Relaxed crystal structures

Nd(HCO2)(SO4)·H2O (P41), relaxed in r2SCAN:
{"group": "P4_1", "cell": {"a": 6.983, "c": 11.684}, "sites": [["Nd", "4a", 0.1182, 0.3713, 0], ["H", "4a", 0.0383, 0.8631, 0.0441], ["H", "4a", 0.1787, 0.6043, 0.2235], ["H", "4a", 0.3843, 0.5489, 0.1819], ["C", "4a", 0.1204, 0.8672, 0.9642], ["S", "4a", 0.2327, 0.3852, 0.6909], ["O", "4a", 0.0278, 0.8319, 0.6724], ["O", "4a", 0.1083, 0.3703, 0.7923], ["O", "4a", 0.1166, 0.4361, 0.5909], ["O", "4a", 0.162, 0.7124, 0.9153], ["O", "4a", 0.2011, 0.6741, 0.4171], ["O", "4a", 0.2537, 0.574, 0.156], ["O", "4a", 0.3808, 0.5358, 0.7105]]}
